Relaxed surfaces of ZrHf3B6 (Amm2)

Miller indices refer to the conventional cell with roughly a = 3.2 Å, b = 3.5 Å, c = 20.1 Å. A slab's termination, or an adsorbate's site, needn't be the most stable one. Unless it was free, the lattice is the bulk crystal's, which may come from another functional.

A (001) slab (12 B, 6 Hf and 2 Zr atoms), relaxed in r2SCAN with the first 10 atoms held:
20
Lattice="3.1777 0 0 0 3.5006 0 0 0 33.2309" pbc="T T F"
B 0 1.75 12.019
Zr 1.589 0 12.94
B 0 1.75 13.87
B 1.589 1.75 14.818
Hf 0 0 15.659
Hf 1.589 1.75 17.572
B 0 0 18.416
B 1.589 0 19.36
Hf 0 1.75 20.273
B 1.589 0 21.178
Hf 1.589 0 7.564
B 0 1.75 8.372
B 1.589 1.75 9.283
Hf 0 0 10.199
B 1.589 1.75 11.116
B 0 0 22.08
Zr 1.589 1.75 23.014
B 0 0 23.954
B 1.589 0 24.868
Hf 0 1.75 25.672
